Relaxed surfaces of CuPb3Ru4O14 (R-3m)

Miller indices refer to the conventional cell with roughly a = 7.3 Å, c = 17.7 Å. A slab's termination, or an adsorbate's site, needn't be the most stable one. Unless it was free, the lattice is the bulk crystal's, which may come from another functional.

A (10-11) slab (2 Cu, 28 O, 6 Pb and 8 Ru atoms, net moment 3.9 μB), relaxed in r2SCAN with the first 19 atoms held:
44
Lattice="7.1605 0 0 -3.4748 6.2609 0 0 0 26.2547" pbc="T T F"
Ru 0.105 2.046 11.235
Ru 3.686 2.046 11.235
Pb -1.632 5.176 11.235
Ru 1.948 5.176 11.235
O 6.863 0.175 11.617
O 4.016 0.173 11.677
O 5.483 2.666 11.677
O 3.356 2.24 13.149
O 0.509 2.296 13.127
O 1.925 4.702 13.127
O -1.878 5.321 13.568
Pb -1.632 3.068 14.194
Ru 1.948 3.068 14.194
Cu -3.369 6.199 14.194
Pb 0.211 6.199 14.194
O 5.774 0.816 14.819
O 0.541 3.897 15.239
O 1.972 1.435 15.26
O 3.388 3.841 15.26
O 4.666 1.296 6.994
O 3.626 6.211 7.528
O 1.747 3.182 7.742
Pb 2.047 0.958 8.166
Ru 5.663 0.856 8.314
Pb 3.653 4.063 8.401
Cu 0.256 3.861 8.568
O -1.344 4.741 8.696
O -0.249 1.91 9.229
O 1.865 5.549 9.251
O 4.155 1.858 9.366
O 1.896 1.431 10.741
O 3.36 3.926 10.732
O 0.532 3.902 10.799
O -0.056 5.969 16.673
O -1.569 3.502 16.784
O -2.953 5.913 16.953
Ru 3.746 4.047 17.054
Ru 0.266 4.062 17.075
Pb 5.618 0.898 17.165
Ru 1.987 0.938 17.328
O 0.61 2.25 17.529
O 3.422 2.262 17.513
O 2.006 4.64 17.57
O 2.185 0.365 18.937

A (10-11) slab (2 Cu, 28 O, 6 Pb and 8 Ru atoms, net moment 4.8 μB), relaxed in r2SCAN with the first 19 atoms held:
44
Lattice="7.1605 0 0 -3.4748 6.2609 0 0 0 24.8042" pbc="T T F"
O 1.889 1.425 10.793
O 3.356 3.918 10.793
O 0.509 3.916 10.854
Ru 0.105 2.046 11.235
Ru 3.686 2.046 11.235
Pb -1.632 5.176 11.235
Ru 1.948 5.176 11.235
O 6.863 0.175 11.617
O 4.016 0.173 11.677
O 5.483 2.666 11.677
O 3.356 2.24 13.149
O 0.509 2.296 13.127
O 1.925 4.702 13.127
O -1.878 5.321 13.568
Pb -1.632 3.068 14.194
Ru 1.948 3.068 14.194
Cu -3.369 6.199 14.194
Pb 0.211 6.199 14.194
O 5.774 0.816 14.819
O 4.084 0.21 7.289
O 5.484 2.588 7.289
O 6.852 0.181 7.353
O 1.538 3.31 7.834
Ru 5.362 1.058 8.136
Pb 1.733 1.097 8.22
Pb 3.567 4.213 8.22
Cu 0.108 4.152 8.546
O -1.436 5.061 8.975
O -0.299 1.797 9.404
O 4.049 1.832 9.354
O 1.969 5.65 9.404
O 0.517 3.911 15.217
O 1.932 1.405 15.264
O 3.394 3.89 15.264
O -1.598 3.491 16.788
O -0.142 5.964 16.788
Ru 1.951 1.031 17.089
Ru 0.244 4.072 17.069
Ru 3.731 4.055 17.089
Pb 5.614 0.91 17.171
O -2.921 5.935 17.175
O 3.354 2.241 17.608
O 0.581 2.268 17.586
O 1.985 4.652 17.586

A (11-20) slab (3 Cu, 42 O, 9 Pb and 12 Ru atoms, net moment 7.2 μB), relaxed in r2SCAN with the first 30 atoms held:
66
Lattice="7.1605 0 0 -0.211 10.1987 0 0 0 25.3681" pbc="T T F"
O 3.177 1.302 10.843
O 3.773 8.897 10.843
O 0.33 1.269 10.893
O 6.62 8.93 10.893
Ru 1.737 2.55 11.263
Pb 5.318 2.55 11.263
Pb 1.632 7.649 11.263
Ru 5.212 7.649 11.263
O 3.145 3.831 11.633
O 3.805 6.368 11.633
O 0.298 3.798 11.684
O 6.652 6.401 11.684
Pb 0 0 13.079
Cu 3.58 0 13.079
O 5.072 1.078 13.079
O 1.714 1.838 13.079
O 5.272 4.338 13.079
Ru -0.105 5.099 13.079
Ru 3.475 5.099 13.079
O 1.678 5.861 13.079
O 5.235 8.361 13.079
O 1.878 9.12 13.079
O 0.298 3.798 14.475
O 3.145 3.831 14.525
O 3.805 6.368 14.525
O 6.652 6.401 14.475
Ru 1.737 2.55 14.896
Pb 5.318 2.55 14.896
Pb 1.632 7.649 14.896
Ru 5.212 7.649 14.896
O 2.075 3.651 6.699
O 4.844 6.545 6.715
Pb 5.427 2.377 7.536
Pb 1.531 7.812 7.541
Ru 1.802 2.42 7.842
Ru 5.141 7.787 7.843
O 0.35 1.277 7.915
O 6.606 8.912 7.917
O 3.248 1.287 7.968
O 3.702 8.929 7.956
O 5.653 3.877 9.139
O 1.333 6.31 9.147
O 5.367 0.806 9.349
O 1.584 9.391 9.348
Cu -0.069 5.068 9.385
Ru 3.58 0.001 9.481
O 1.626 3.357 9.456
Pb 3.491 5.097 9.534
O 5.309 6.852 9.456
Ru -0.21 10.197 9.463
O 0.266 1.292 15.224
O 6.704 8.899 15.192
O 3.255 1.386 15.349
O 3.692 8.779 15.461
O 5.348 0.681 16.297
Cu 6.993 5.147 16.251
O 5.528 4.077 16.427
O 1.356 6.132 16.439
O 1.581 9.51 16.368
Ru 3.604 0.035 16.571
O 1.708 3.173 16.579
O 5.325 6.995 16.555
Ru -0.168 10.165 16.587
Pb 3.412 5.063 16.716
O 3.526 0.102 18.226
O 6.671 10.14 18.219

A (21-31) slab (5 Cu, 70 O, 15 Pb and 20 Ru atoms, net moment 9.5 μB), relaxed in r2SCAN with the first 39 atoms held:
110
Lattice="7.1605 0 0 3.2638 15.7234 0 0 0 26.0728" pbc="T T F"
O 5.363 0.741 11.041
O 6.62 9.023 11.521
O 1.761 3.173 11.619
O 3.773 8.979 11.563
O 5.563 3.912 11.794
O 7.248 14.134 11.922
Pb 3.475 4.961 12.043
Cu 7.055 4.961 12.043
Pb 5.107 12.823 12.043
Ru 8.687 12.823 12.043
O 10.094 14.155 11.979
O 7.279 11.491 12.108
O 2.966 11.512 12.164
O 1.386 6.01 12.292
O 3.177 0.944 12.524
O 5.189 6.75 12.468
O 0.33 0.9 12.565
O 8.747 9.182 13.045
Ru 1.737 2.061 13.221
Pb 5.318 2.061 13.221
Ru 3.369 9.923 13.221
Ru 6.95 9.923 13.221
O 5.153 10.663 13.397
O 3.145 3.222 13.878
O 7.458 3.178 13.919
O 8.71 13.096 13.975
O 5.352 13.835 14.15
O 3.773 8.334 14.279
O 6.62 8.354 14.335
Pb 1.632 7.022 14.399
Ru 5.212 7.022 14.399
Pb 3.264 14.884 14.399
Cu 6.844 14.884 14.399
O 3.805 5.69 14.464
O 6.652 5.711 14.52
O 5.072 0.21 14.649
O 1.714 0.949 14.824
O 7.279 10.823 14.921
O 2.966 10.867 14.88
O 4.45 9.465 6.39
O 6.682 7.144 7.159
Pb 1.856 8.573 7.208
O 9.355 13.543 7.19
Pb 7.186 0.806 7.425
Ru 5.446 8.578 7.444
O 5.357 1.921 7.5
Cu 3.555 2.009 7.473
O 4.011 7.218 7.524
O 6.97 9.645 7.574
O 1.822 2.467 7.747
O 7.009 12.483 8.161
O 5.25 5.067 8.518
Pb 5.04 13.652 8.488
Ru 3.511 5.846 8.633
Ru 6.982 5.847 8.568
O 1.677 6.609 8.596
Ru 8.45 13.608 8.638
O 7.165 14.865 9.066
O 5.158 9.029 9.239
O 2.044 9.616 9.21
O 9.922 14.85 9.259
O 7.472 4.187 9.382
Ru 1.732 2.887 9.632
Pb 5.385 2.905 9.63
O 3.095 4.23 9.58
Pb 6.997 10.726 9.592
O 7.465 1.548 9.702
Cu 3.452 10.653 9.799
O 4.845 11.872 9.828
O 3.216 1.635 9.891
O 8.762 12.428 10.039
O 6.666 6.864 10.086
O 3.731 6.686 10.298
O 5.052 14.969 10.632
Ru 3.576 0.039 10.877
Ru 5.198 7.86 10.897
Pb 8.781 7.918 10.861
Ru 10.404 15.706 10.874
O 5.27 3.407 15.33
Pb 5.107 11.85 15.542
Ru 3.477 4.123 15.587
Ru 7.059 4.089 15.555
Ru 8.677 11.877 15.649
O 1.679 4.899 15.811
O 2.956 13.147 16.297
O 5.19 7.435 16.367
O 7.124 12.945 16.353
O 7.436 2.512 16.526
O 3.08 2.537 16.606
O 1.972 7.918 16.617
Cu 3.294 9.235 16.634
O 3.484 15.571 16.703
Pb 5.265 1.406 16.774
Pb 6.97 9.136 16.825
Ru 1.702 1.248 16.899
O 4.837 10.18 16.949
O 3.995 5.094 17.091
O 8.816 10.748 17.061
O 6.37 15.604 17.102
O 6.697 4.976 17.362
Ru 5.44 6.271 17.773
Ru 7.401 14.186 17.766
Ru 2.951 14.161 17.923
Pb 1.784 6.088 17.962
O 6.893 7.356 18.29
O 8.816 15.417 18.511
O 1.475 1.403 18.59
O 8.655 13.072 18.57
O 4.304 13.747 18.801
O 4.458 6.475 19.149

A (10-14) slab (3 Cu, 42 O, 9 Pb and 12 Ru atoms, net moment 4.8 μB), relaxed in r2SCAN with the first 26 atoms held:
66
Lattice="7.2653 0 0 0 10.2008 0 0 0 25.1789" pbc="T T F"
O 2.237 6.262 10.79
O 5.028 6.262 10.79
O 1.446 8.791 10.81
O 5.819 8.791 10.81
Cu 0 4.952 11.166
Ru 3.633 4.952 11.166
Ru 0 10.053 11.166
Pb 3.633 10.053 11.166
O 1.446 1.113 11.522
O 5.819 1.113 11.522
O 2.237 3.642 11.542
O 5.028 3.642 11.542
O 0 5.999 12.68
O 3.633 1.654 12.918
O 0 9.254 12.947
Ru 1.816 2.365 12.956
Ru 5.449 2.365 12.956
O 0 3.076 12.994
O 3.633 5.677 12.964
Pb 1.816 7.466 12.956
Pb 5.449 7.466 12.956
O 3.633 8.932 13.232
O 1.396 1.088 14.369
O 5.869 1.088 14.369
O 2.187 3.617 14.389
O 5.079 3.617 14.389
O 3.743 4 6.447
O 7.085 0.929 6.596
Pb 7.249 5.252 7.591
Ru 3.632 5.151 7.68
Ru 7.202 9.843 7.703
O 1.509 8.842 7.763
O 2.176 6.249 7.864
O 5.098 6.25 7.875
O 5.742 8.817 7.875
Cu 2.849 10.023 8.161
O 3.689 1.111 9.111
O 0.008 6.912 9.159
O 7.257 0.563 9.341
O 3.624 4.2 9.306
Ru 1.84 7.514 9.392
Ru 5.418 7.54 9.38
O 3.624 8.217 9.413
Pb 1.789 2.488 9.497
Pb 5.507 2.465 9.488
O 0.015 4.154 9.502
Pb 0.003 4.806 14.712
Cu 3.629 9.864 14.826
Ru 0 10.06 14.821
Ru 3.634 4.775 14.907
O 2.116 5.987 15.306
O 5.156 5.984 15.298
O 1.504 8.861 15.266
O 5.763 8.856 15.253
O 0.006 6.822 16.129
O 3.629 8.088 16.097
O 3.634 0.812 16.205
O 7.26 3.484 16.392
Ru 1.824 7.451 16.425
Ru 5.443 7.45 16.412
O 7.26 0.552 16.537
Pb 1.843 2.169 16.514
Pb 5.415 2.175 16.497
O 3.634 4.013 16.544
O 1.823 7.466 18.082
O 5.446 7.463 18.073
